Relaxed structures from a DFT study of the aqueous cleavage of the Si-N bond of Si(NHSiH3)2(NH2)-NHSiH3 (a cluster model of silicon nitride) by HF with H3O⁺; 3 further explicit waters, its parts already together

They can include metastable forms and fragments. Learned potentials proposed many of the starting structures.

The reactants' complex (1 F, 24 H, 4 N, 4 O and 4 Si atoms, charge +1, singlet), relaxed in B3LYP-D4 in a continuum of water:
37
pbc="F F F"
N -0.938 0.735 -0.926
Si -0.768 0.627 0.897
N -1.259 2.122 1.535
Si -2.352 2.373 2.865
N 0.861 0.281 1.2
Si 1.913 1.09 2.315
N -1.782 -0.634 1.416
Si -1.299 -2.013 2.36
F 1.317 2.108 -1.919
O 1.903 -1.732 -0.704
O 2.437 0.117 -2.616
O 0.756 -1.058 -4.467
O -0.441 -1.809 -2.092
H -0.807 -0.2 -1.378
H -0.222 1.366 -1.34
H -0.847 2.969 1.139
H -1.943 1.582 4.052
H -3.743 1.985 2.521
H -2.317 3.818 3.195
H 1.299 -0.462 0.638
H 2.267 2.464 1.872
H 3.155 0.288 2.417
H 1.283 1.201 3.654
H -0.121 -1.646 -3.01
H -0.366 -2.898 1.618
H -0.627 -1.596 3.615
H -2.531 -2.77 2.686
H -2.769 -0.603 1.153
H 2.364 -0.554 -1.886
H -1.86 1.08 -1.22
H 2.408 -2.554 -0.623
H 1.821 1.238 -2.223
H 1.901 -0.267 -3.352
H 1.141 -1.731 -5.052
H 1.046 -1.974 -1.129
H 0.258 -0.466 -5.053
H -1.139 -2.478 -2.158

The products' complex (1 F, 24 H, 4 N, 4 O and 4 Si atoms, charge +1, singlet), relaxed in B3LYP-D4 in a continuum of water:
37
pbc="F F F"
N 1.68 1.235 0.314
Si -0.146 0.795 -0.216
N -0.16 2.061 -1.386
Si -1.422 2.444 -2.508
N -0.711 0.983 1.432
Si -2.348 1.395 1.869
N -0.686 -1.933 2.021
Si 0.928 -2.755 1.736
F -1.769 0.332 -0.698
O 0.434 -0.744 -0.601
O 2.83 -1.564 -1.648
O 3.546 1.072 -1.966
O -2.626 -2.225 0.013
H 2.058 0.57 0.995
H 2.333 1.233 -0.492
H 0.666 2.651 -1.467
H -2.692 2.848 -1.853
H -1.733 1.329 -3.439
H -0.938 3.593 -3.318
H -0.031 1.339 2.105
H -3.239 0.211 1.822
H -2.933 2.454 1.011
H -2.306 1.892 3.268
H -1.08 -2.137 2.948
H 1.96 -1.707 1.813
H 1.056 -3.729 2.838
H 0.851 -3.422 0.427
H 3.148 1.385 -2.793
H 1.75 2.163 0.743
H 1.977 -1.31 -1.22
H -0.212 -1.319 -1.037
H 3.349 -1.987 -0.947
H 3.378 0.098 -1.954
H -2.412 -2.833 -0.711
H -0.621 -0.887 1.942
H -1.415 -2.199 1.309
H -2.466 -1.331 -0.352

An intermediate (1 F, 24 H, 4 N, 4 O and 4 Si atoms, charge +1, singlet), relaxed in B3LYP-D4 in a continuum of water:
37
pbc="F F F"
N -0.896 0.357 1.522
Si -0.875 -0.753 -0.096
N -2.561 -0.513 -0.327
Si -3.564 -1.244 -1.539
N -0.053 -2.006 0.747
Si 0.56 -3.48 0.073
N 0.233 0.526 -0.881
Si 0.337 0.597 -2.69
F -0.782 -1.661 -1.564
O 2.924 -0.096 -0.052
O 1.606 3.418 1.868
O -0.491 3.058 0.166
O 1.88 0.73 2.351
H 0.05 0.48 1.928
H -1.478 -0.066 2.252
H -3.072 0.042 0.358
H -3.235 -0.801 -2.916
H -3.509 -2.728 -1.515
H -4.959 -0.827 -1.239
H 0.136 -1.886 1.74
H 1.202 -4.221 1.19
H 1.586 -3.25 -0.976
H -0.499 -4.345 -0.507
H -0.008 1.486 -0.532
H 1.032 1.872 -2.978
H -1.029 0.622 -3.237
H 1.141 -0.541 -3.164
H 1.202 0.354 -0.531
H 3.657 0.428 -0.412
H -1.267 1.299 1.357
H 3.168 -1.022 -0.212
H 1.75 2.477 2.134
H 1.396 3.887 2.69
H -0.528 3.77 -0.49
H 0.257 3.292 0.774
H 2.362 0.364 1.573
H 2.329 0.382 3.135

An intermediate (1 F, 24 H, 4 N, 4 O and 4 Si atoms, charge +1, singlet), relaxed in B3LYP-D4 in a continuum of water:
37
pbc="F F F"
N -2.072 1.379 2.334
Si -1.394 0.486 0.681
N -0.1 -0.262 1.617
Si 0.47 -1.889 1.351
N -2.907 -0.342 0.496
Si -3.396 -1.338 -0.827
N -1.114 2.038 -0.04
Si -0.628 2.401 -1.657
F -0.797 -0.317 -0.769
O 3.192 0.092 -1.115
O 1.248 -0.934 -2.44
O 2.19 1.262 0.914
O 4.515 -1.887 -0.09
H -2.891 1.968 2.146
H -1.373 1.99 2.771
H -0.094 -0.034 2.612
H 1.468 -1.955 0.26
H 1.123 -2.33 2.61
H -0.624 -2.839 1.029
H -3.632 -0.19 1.195
H -4.807 -1.732 -0.57
H -2.598 -2.583 -0.967
H -3.354 -0.638 -2.138
H 5.086 -2.356 -0.721
H -0.71 3.877 -1.812
H -1.503 1.78 -2.685
H 0.766 1.991 -1.961
H -1.33 2.866 0.513
H 2.423 -0.302 -1.672
H -2.358 0.706 3.053
H 3.727 -0.688 -0.739
H 0.461 -0.742 -1.886
H 1.09 -0.472 -3.278
H 1.354 0.78 1.16
H 2.776 0.592 -0.31
H 1.916 2.173 0.723
H 3.877 -2.553 0.214
